Relaxed point defects in GaAlCu2O4 (C2/m)

Each is one defect in a periodic cell, named by the atoms that it adds and removes. Nearby atoms may have rearranged, and its site needn't be the most stable one. Unless it was free, the lattice is the bulk crystal's, which may come from another functional.

Al in place of one O atom (Al11Cu20Ga10O39, charge -1), loosely relaxed in r2SCAN:
80
Lattice="-1.4756 0 9.979 5.0051 -7.2588 4.9909 5.0051 7.2588 4.9909" pbc="T T T"
O 0.498 0.01 3.479
Cu 2.316 -2.912 3.792
Cu 2.29 -0.002 3.842
Cu 2.311 2.936 3.771
Ga 5.014 -4.364 5.028
Ga 5.012 -1.461 5.025
Ga 5.022 1.478 5.027
Ga 4.99 4.348 5.014
O 5.897 -5.791 6.033
O 5.867 -2.901 6.032
O 5.854 -0.001 6.026
O 5.825 5.806 6.03
O 5.87 2.898 6.058
Cu 1.932 -1.489 6.252
Cu 1.945 1.441 6.25
O 3.789 1.479 6.527
O 3.822 -4.343 6.601
O 3.778 -1.48 6.55
O 3.855 4.332 6.6
Al 4.685 -5.796 7.522
Al 4.623 -2.888 7.509
Al 4.585 0.021 7.464
Al 4.636 5.805 7.512
Al 4.618 2.885 7.561
O 5.527 -1.457 8.35
Cu 7.45 -1.418 8.365
O -0.326 0.016 8.404
O 5.478 1.411 8.41
O 5.478 -4.319 8.457
Cu 1.464 0.113 8.51
O 5.505 4.363 8.458
Cu 1.549 -2.982 8.653
O 3.224 0.084 8.66
Cu 7.324 1.413 8.709
Cu 1.575 2.863 8.756
O 3.381 2.97 8.915
O 3.404 5.832 8.948
O 3.423 -5.788 8.968
O 3.369 -2.866 8.981
Ga 4.23 -4.336 10.001
Ga 3.583 -1.145 9.969
Ga 9.99 0.002 10.01
Ga 4.198 4.304 9.969
Al 5.94 -1.515 10.241
Ga 5.067 1.149 10.347
O 5.094 -5.805 11.027
O 5.085 5.8 11.015
O 5.139 -2.992 11.087
O 5.105 2.988 11.061
Cu 7.042 0.279 11.217
Cu 1.257 1.479 11.234
Cu 6.977 2.92 11.321
Cu 1.095 -1.506 11.448
Cu 7.019 -3.232 11.529
O 3.032 -4.347 11.582
O 8.895 0.04 11.619
O 3.053 1.408 11.626
O 3.022 4.351 11.573
O 2.882 -1.477 11.747
Al 3.869 -5.803 12.487
Al 3.891 -2.918 12.516
Al 3.87 2.89 12.469
Al 3.903 5.793 12.478
Al 3.739 0.013 12.589
O 4.741 -4.361 13.435
O 4.728 -1.412 13.358
O 4.732 1.428 13.42
O 4.734 4.334 13.416
Cu 6.586 -1.37 13.547
Cu 6.592 1.414 13.612
O 2.737 5.804 13.934
O 2.675 -5.798 13.966
O 2.692 -2.917 13.991
O 2.68 2.899 13.963
O 2.639 0 14.052
Ga 9.256 -0.003 14.987
Cu 6.214 0.03 16.23
Cu 6.215 -2.938 16.269
Cu 6.209 2.902 16.312
O 8.03 0.009 16.537

Al in place of one O atom (Al11Cu20Ga10O39, charge -3), loosely relaxed in r2SCAN:
80
Lattice="-1.4756 0 9.979 5.0051 -7.2588 4.9909 5.0051 7.2588 4.9909" pbc="T T T"
Cu 1.123 0.252 3.277
Cu 2.265 2.372 3.733
Cu 2.289 -2.847 3.777
Al 2.802 -0.496 4.235
Ga -0.478 0.005 4.903
Ga 4.951 4.335 4.962
Cu 1.964 1.063 5.803
O 5.727 -5.762 5.937
O 5.756 5.751 5.923
O 5.898 -2.964 6.08
O 5.963 0.007 6.114
O 5.848 2.912 6.054
Cu 1.964 -1.53 6.281
O 3.706 -4.271 6.507
O 3.727 4.305 6.545
O 3.895 -1.453 6.568
O 3.829 1.418 6.574
Al 4.452 -5.701 7.427
Al 4.616 -2.869 7.509
Al 4.639 0.003 7.508
Al 4.572 2.865 7.49
Al 4.635 5.759 7.462
O 5.372 -4.262 8.391
O -0.29 -0.006 8.402
O 5.41 4.232 8.407
O 5.46 -1.43 8.466
O 5.451 1.438 8.458
Cu 1.538 -2.881 8.62
Cu 1.544 -0.012 8.625
Cu 7.283 -1.413 8.712
Cu 7.285 1.476 8.685
Cu 1.529 2.866 8.719
O 3.354 -5.755 8.937
O 3.37 -0.006 8.941
O 3.439 5.77 8.933
O 3.352 -2.867 8.953
O 3.348 2.858 8.956
Ga 4.249 -4.359 9.975
Ga 4.187 -1.454 9.997
Ga 9.989 -0.012 9.975
Ga 4.201 1.442 9.99
Ga 4.234 4.339 9.973
O 5.086 -2.896 10.99
O 5.104 -0.004 10.988
O 5.073 2.885 11
O 5.057 -5.709 11.077
O 5.063 5.71 11.075
Cu 6.916 -2.931 11.241
Cu 6.928 -0.038 11.215
Cu 6.897 2.986 11.212
O 8.731 0.005 11.546
Cu 1.119 1.3 11.526
O 3.003 -4.319 11.564
O 3.062 -1.449 11.586
O 3.062 1.422 11.57
O 3.019 4.302 11.559
Cu 1.057 -1.162 11.876
Al 3.87 -5.815 12.446
Al 3.894 -2.905 12.462
Al 3.956 -0.015 12.463
Al 3.874 2.882 12.481
Al 3.861 5.799 12.452
O 4.728 -4.364 13.386
O 4.862 -1.505 13.361
O 4.781 1.468 13.387
O 4.714 4.345 13.386
Cu 6.66 -1.508 13.629
Cu 6.57 1.504 13.699
O 2.635 -5.818 13.89
O 2.63 5.808 13.89
O 2.774 -2.878 13.98
O 2.998 -0.072 14.046
O 2.708 2.871 13.959
Ga 3.493 -4.355 14.928
Ga 3.843 -1.498 15.036
Ga 3.602 1.472 15.018
Cu 6.224 -3.07 16.33
Cu 6.301 0.031 16.287
Cu 6.188 2.967 16.329
O 8.101 -0.011 16.492

Al in place of one O atom (Al11Cu20Ga10O39, charge +2, atomic moments summing to 0.7 μB), loosely relaxed in r2SCAN:
80
Lattice="-1.4756 0 9.979 5.0051 -7.2588 4.9909 5.0051 7.2588 4.9909" pbc="T T T"
O 0.438 0.023 3.386
Cu 2.298 -2.852 3.681
Cu 2.251 -0.006 3.707
Cu 2.305 2.873 3.663
Ga 4.931 -1.44 5.031
Ga 4.999 1.479 4.998
O 5.859 -5.777 6.006
O 5.855 -2.871 6.001
O 5.853 -0.002 5.987
O 5.862 2.911 5.992
O 5.835 5.838 6.009
Cu 1.933 -1.426 6.301
Cu 1.942 1.389 6.263
O 3.784 -4.319 6.545
O 3.776 1.457 6.548
O 3.807 4.333 6.529
O 3.764 -1.439 6.586
Al 4.602 -5.802 7.45
Al 4.634 -2.892 7.482
Al 4.637 0.025 7.465
Al 4.646 2.928 7.481
Al 4.58 5.836 7.45
O 5.521 1.471 8.342
O 5.471 -4.336 8.413
O 5.482 -1.433 8.403
O -0.26 0.03 8.4
O 5.482 4.388 8.389
Cu 7.339 1.501 8.645
Cu 1.564 -2.878 8.694
Cu 7.312 -1.423 8.721
Cu 1.571 0.049 8.693
Cu 1.593 2.927 8.688
O 3.379 -5.805 8.921
O 3.42 0.053 8.937
O 3.408 -2.887 8.961
O 3.442 2.897 8.958
O 3.423 5.818 8.974
Ga 4.21 -4.372 9.934
Ga 4.197 -1.399 9.899
Ga 4.269 -7.243 9.966
Ga 9.987 0.021 9.971
Ga 4.39 1.452 9.985
Ga 4.28 4.371 9.964
Cu 6.794 0.399 10.913
O 5.109 -5.764 10.987
Cu 7.064 -3.382 11.014
O 5.132 2.949 11.025
O 5.113 5.834 11.014
O 5.133 -2.81 11.054
Cu 1.194 -1.405 11.242
Cu 1.221 1.459 11.201
Cu 6.962 2.956 11.266
O 3.039 -4.33 11.516
O 3.059 -1.384 11.522
O 8.736 0.057 11.488
O 3.066 1.445 11.509
O 3.037 4.365 11.542
Al 6.102 -1.478 11.989
Al 3.908 -5.794 12.466
Al 3.782 -2.928 12.467
Al 3.699 0.068 12.538
Al 3.896 2.931 12.462
Al 3.892 5.828 12.467
O 4.76 -1.41 13.295
O 4.748 -4.303 13.373
O 4.711 1.424 13.365
O 4.744 4.368 13.391
Cu 6.553 1.396 13.616
O 2.683 -5.761 13.915
O 2.666 -2.862 13.938
O 2.668 2.9 13.917
O 2.668 5.823 13.924
O 2.611 -0.005 13.986
Cu 6.561 -1.458 14.28
Ga 3.547 -4.342 14.964
Ga 3.543 4.381 14.953
Cu 6.212 2.926 16.223
Cu 6.208 -2.915 16.294
Cu 6.209 0.04 16.282
O 8.043 0.028 16.531

Al in place of one O atom (Al11Cu20Ga10O39, charge -2, atomic moments summing to 0.7 μB), loosely relaxed in r2SCAN:
80
Lattice="-1.4756 0 9.979 5.0051 -7.2588 4.9909 5.0051 7.2588 4.9909" pbc="T T T"
Cu 1.205 0.324 3.361
Cu 2.301 -3.034 3.695
Cu 2.253 2.663 3.716
Al 2.83 -0.718 4.244
Ga -0.485 0.03 4.919
Ga 4.972 -4.352 4.964
Ga 5.042 1.459 5.031
Ga 4.951 4.337 4.964
Cu 1.977 1.004 5.672
O 5.767 5.759 5.922
O 5.749 -5.773 5.971
O 5.836 2.904 6.034
O 5.895 -2.964 6.084
O 5.962 0.015 6.116
Cu 1.952 -1.535 6.373
O 3.714 -4.29 6.518
O 3.732 4.317 6.544
O 3.875 -1.456 6.551
O 3.806 1.416 6.561
Al 4.439 -5.741 7.437
Al 4.609 -2.879 7.507
Al 4.628 0.006 7.503
Al 4.561 2.867 7.478
Al 4.657 5.78 7.456
O 5.396 -4.292 8.395
O -0.288 -0.005 8.41
O 5.448 1.441 8.446
O 5.424 4.246 8.396
O 5.452 -1.439 8.452
Cu 1.531 -2.918 8.646
Cu 7.28 -1.449 8.705
Cu 1.54 -0.013 8.655
Cu 7.285 1.466 8.694
Cu 1.528 2.893 8.725
O 3.343 -5.749 8.943
O 3.356 -2.883 8.949
O 3.366 -0.007 8.941
O 3.47 5.794 8.932
O 3.351 2.872 8.955
Ga 4.239 -4.358 9.99
Ga 4.187 -1.453 9.995
Ga 9.986 -0.015 9.972
Ga 4.198 1.445 9.984
Ga 4.246 4.347 9.97
O 5.084 -2.89 10.99
O 5.094 0.005 10.989
O 5.071 2.882 10.999
O 5.076 -5.688 11.089
O 5.085 5.72 11.072
Cu 6.919 -2.9 11.235
Cu 6.922 -0.036 11.219
Cu 6.898 2.953 11.223
O 8.732 0.001 11.543
Cu 1.121 1.354 11.466
O 2.998 -4.319 11.575
O 3.055 -1.447 11.585
O 3.032 1.422 11.575
O 3.026 4.314 11.55
Cu 1.039 -1.16 11.88
Al 3.883 -5.808 12.455
Al 3.892 -2.898 12.465
Al 3.945 -0.017 12.464
Al 3.869 2.884 12.475
Al 3.866 5.802 12.452
O 4.721 -4.35 13.406
O 4.871 -1.503 13.364
O 4.756 1.467 13.39
O 4.707 4.335 13.389
Cu 6.68 -1.494 13.623
Cu 6.551 1.505 13.709
O 2.641 -5.812 13.91
O 2.67 2.863 13.946
O 2.63 5.804 13.889
O 2.751 -2.857 13.988
O 2.972 -0.092 14.041
Ga 3.889 -1.483 15.04
Cu 6.228 -3.044 16.331
Cu 6.306 0.047 16.288
Cu 6.184 2.936 16.302
O 8.11 -0.003 16.497

Al in place of one Cu atom (Al11Cu19Ga10O40, charge +2), relaxed in r2SCAN:
80
Lattice="-1.4756 0 9.979 5.0051 -7.2588 4.9909 5.0051 7.2588 4.9909" pbc="T T T"
O 0.58 0.001 3.436
Cu 2.317 -2.873 3.706
Al 2.323 0.014 3.655
Cu 2.316 2.868 3.706
Ga 5.006 -4.357 4.99
Ga 5.006 4.355 4.991
Ga 5.004 7.258 4.994
O 5.867 -5.812 6.037
O 5.864 -2.915 6.024
O 5.846 -0.001 5.994
O 5.865 2.914 6.024
O 5.868 5.811 6.035
Cu 1.956 -1.429 6.231
Cu 1.956 1.429 6.236
O 3.778 -1.449 6.537
O 3.778 1.446 6.537
O 3.782 -4.352 6.558
O 3.782 4.349 6.557
Al 4.616 -5.79 7.475
Al 4.636 -2.904 7.483
Al 4.634 -0.001 7.478
Al 4.636 2.902 7.483
Al 4.619 5.788 7.476
O 5.498 -4.37 8.413
O 5.49 -1.453 8.393
O -0.247 0 8.417
O 5.49 1.453 8.393
O 5.499 4.368 8.413
Cu 1.581 -2.93 8.69
Cu 7.324 -1.438 8.692
Cu 1.58 -0.001 8.69
Cu 7.324 1.437 8.694
Cu 1.581 2.928 8.692
O 3.434 -5.826 8.948
O 3.418 -2.911 8.945
O 3.411 -0.002 8.941
O 3.418 2.908 8.945
O 3.434 5.823 8.947
Ga 4.267 -4.355 9.985
Ga 4.274 -1.452 9.966
Ga 4.274 1.45 9.965
Ga 4.267 4.354 9.984
O 5.127 -5.814 11.003
O 5.116 -2.896 11.009
O 5.123 0 10.997
O 5.116 2.896 11.009
O 5.128 5.814 11.003
Cu 6.953 -2.879 11.273
Cu 1.213 -1.438 11.284
Cu 6.964 -0.001 11.276
Cu 1.212 1.434 11.289
Cu 6.952 2.885 11.273
O 3.05 -4.359 11.553
O 3.036 -1.445 11.551
O 8.808 -0.002 11.579
O 3.036 1.441 11.551
O 3.05 4.355 11.552
Al 3.902 -5.806 12.486
Al 3.9 -2.904 12.472
Al 3.923 -0.001 12.453
Al 3.9 2.902 12.473
Al 3.902 5.804 12.485
O 4.754 -4.348 13.406
O 4.738 -1.433 13.405
O 4.738 1.433 13.404
O 4.753 4.347 13.405
Cu 6.587 -1.427 13.679
Cu 6.586 1.426 13.685
O 2.672 -2.889 13.94
O 2.584 -0.002 13.919
O 2.67 2.886 13.94
O 2.682 -5.806 13.954
O 2.682 5.802 13.953
Ga 3.561 -1.47 14.979
Ga 9.233 -0.001 14.999
Ga 3.562 1.469 14.98
Cu 6.227 -2.887 16.254
Cu 6.214 -0.001 16.253
Cu 6.227 2.883 16.253
O 8.047 -0.002 16.559

Cu in place of one Al atom (Al23Cu49Ga24O96, charge -1, atomic moments summing to 1 μB), relaxed in r2SCAN:
192
Lattice="1.4756 8.7105 -9.979 -1.4756 8.7105 9.979 10.0103 0 9.9818" pbc="T T T"
Al 1.118 7.228 -7.474
Cu 1.106 10.162 -7.485
O 2.022 8.493 -6.454
Cu 3.818 8.624 -6.232
Ga 0.742 5.797 -4.989
Ga 0.772 8.696 -5.004
Ga 0.759 11.618 -5.01
O 1.593 4.346 -3.954
O 7.338 8.71 -3.953
O 1.604 10.163 -3.953
O 1.588 7.234 -3.932
O 1.586 13.081 -3.947
Cu 3.431 7.249 -3.7
Cu 3.437 10.162 -3.706
O 5.268 7.257 -3.418
O 5.269 10.161 -3.42
Al 0.37 4.358 -2.494
Al 0.369 7.256 -2.495
Al 6.114 8.71 -2.492
Al 0.373 10.162 -2.509
O 1.209 2.91 -1.571
O 1.221 5.813 -1.568
O 6.962 7.258 -1.567
O 1.22 8.714 -1.57
O 6.955 10.164 -1.567
O 1.218 11.612 -1.571
O 1.219 14.513 -1.57
Cu 3.05 5.81 -1.284
Cu 3.049 8.709 -1.288
Cu 3.047 11.613 -1.29
O 4.892 5.806 -1.029
O 4.89 8.707 -1.031
O 4.886 11.614 -1.034
Ga 5.741 4.355 0.001
Ga 5.743 7.258 0.002
Ga 11.465 8.707 0.024
Ga 5.733 10.16 -0.001
Ga 5.731 13.068 -0.002
Ga -0.001 14.511 0.003
O 0.867 1.46 0.956
O 0.863 4.391 1.019
O 6.595 5.806 1.031
O 0.858 7.282 1.026
O 6.585 8.712 1.031
O 0.85 10.164 1.027
O 6.568 11.613 1.027
O 0.853 13.044 1.025
O 0.866 15.94 1.022
Cu 8.406 11.701 1.245
Cu 2.68 1.456 1.28
Cu 2.692 4.369 1.281
Cu 8.44 5.795 1.29
Cu 2.693 7.266 1.283
Cu 8.426 8.653 1.275
Cu 2.687 10.161 1.283
Cu 2.687 13.061 1.285
Cu 2.695 15.961 1.285
O 10.235 8.554 1.519
O 4.526 4.355 1.572
O 4.525 7.258 1.572
O 4.518 10.16 1.574
O 4.519 13.068 1.574
Al 5.374 2.902 2.495
Al 5.374 5.807 2.496
Al -0.367 7.281 2.494
Al 5.375 8.712 2.497
Al -0.369 10.162 2.495
Al 5.37 11.612 2.498
Al 5.374 14.518 2.496
O 6.223 4.356 3.42
O 0.476 5.854 3.419
O 6.222 7.259 3.42
O 0.484 8.724 3.422
O 6.23 10.162 3.418
O 0.482 11.598 3.422
O 6.22 13.064 3.418
O 0.479 14.452 3.422
O 0.513 3.06 3.474
Cu 2.322 2.96 3.717
Cu 8.056 4.348 3.71
Cu 2.308 5.818 3.703
Cu 8.056 7.245 3.711
Cu 2.317 8.715 3.707
Cu 8.069 10.158 3.713
Cu 2.314 11.61 3.709
Cu 8.053 13.075 3.707
Cu 2.312 14.497 3.708
O 4.164 2.901 3.961
O 4.153 5.808 3.961
O 9.885 7.223 3.974
O 4.158 8.712 3.964
O 9.881 10.154 4.037
O 4.156 11.611 3.966
O 4.158 14.517 3.964
Ga 5.015 1.454 4.993
Ga 5.005 4.356 4.99
Ga -0.737 5.813 4.986
Ga 5.008 7.259 4.991
Ga -0.734 8.713 4.998
Ga 5.017 10.162 4.992
Ga -0.736 11.61 4.998
Ga 5.009 13.065 4.992
Ga 5.018 15.967 4.994
O 5.859 2.907 6.023
O 5.856 5.807 6.021
O 0.117 7.263 6.024
O 5.863 8.709 6.023
O 0.117 10.162 6.028
O 5.862 11.614 6.024
O 5.861 14.514 6.024
Cu 7.699 2.905 6.28
Cu 1.951 4.359 6.272
Cu 7.698 5.804 6.276
Cu 1.955 7.259 6.275
Cu 7.71 8.708 6.271
Cu 1.956 10.162 6.28
Cu 7.708 11.614 6.271
Cu 1.956 13.065 6.277
Cu 7.702 14.518 6.278
O 9.528 2.9 6.562
O 3.786 4.356 6.559
O 9.527 5.802 6.561
O 3.788 7.26 6.56
O 9.54 8.704 6.563
O 3.791 10.162 6.56
O 9.538 11.62 6.562
O 3.79 13.065 6.562
O 9.529 14.523 6.562
Al 4.635 2.904 7.485
Al 4.635 5.806 7.485
Al -1.106 7.258 7.487
Al 4.637 8.71 7.485
Al 4.636 11.614 7.486
Al 10.378 13.066 7.484
Al 4.638 14.518 7.487
O 5.48 4.357 8.41
O 5.483 7.259 8.409
O -0.265 8.705 8.41
O 5.482 10.163 8.411
O 5.485 13.064 8.411
Cu 7.312 1.452 8.698
Cu 7.318 4.366 8.692
Cu 1.571 5.806 8.693
Cu 7.317 7.26 8.694
Cu 1.565 8.71 8.7
Cu 7.317 10.162 8.691
Cu 1.563 11.616 8.701
Cu 7.318 13.065 8.696
Cu 7.322 15.965 8.699
O 9.144 1.451 8.945
O 9.16 4.381 8.925
O 3.412 5.81 8.947
O 9.155 7.268 8.947
O 3.411 8.71 8.948
O 9.156 10.163 8.943
O 3.41 11.615 8.948
O 9.155 13.062 8.948
O 9.162 15.955 8.939
Ga 9.977 2.918 9.996
Ga 10.007 5.817 9.981
Ga 4.264 7.259 9.979
Ga 10.009 8.715 9.974
Ga 4.256 10.163 9.979
Ga 10.007 11.611 9.973
O 5.115 5.807 11.007
O 5.117 8.713 11.005
O 5.115 11.612 11.007
Cu 6.961 5.828 11.263
Cu 6.959 8.715 11.262
Cu 6.956 11.61 11.264
O 8.726 3.121 11.446
O 8.793 5.873 11.549
O 8.791 8.727 11.55
O 8.788 11.6 11.549
O 3.052 7.26 11.553
O 3.043 10.162 11.553
O 8.796 14.47 11.553
Al 9.63 4.385 12.466
Al 3.903 8.712 12.473
Al 9.64 13.043 12.477
O 4.754 7.257 13.397
O 4.755 10.164 13.397
Cu 6.585 7.264 13.686
Cu 6.586 10.163 13.688
O 8.407 4.384 13.949
O 8.42 7.28 13.946
O 2.705 8.711 13.944
O 8.423 10.16 13.945
O 8.415 13.042 13.946
Cu 6.226 8.711 16.261
O 8.055 8.712 16.543
Al 8.899 10.163 17.481
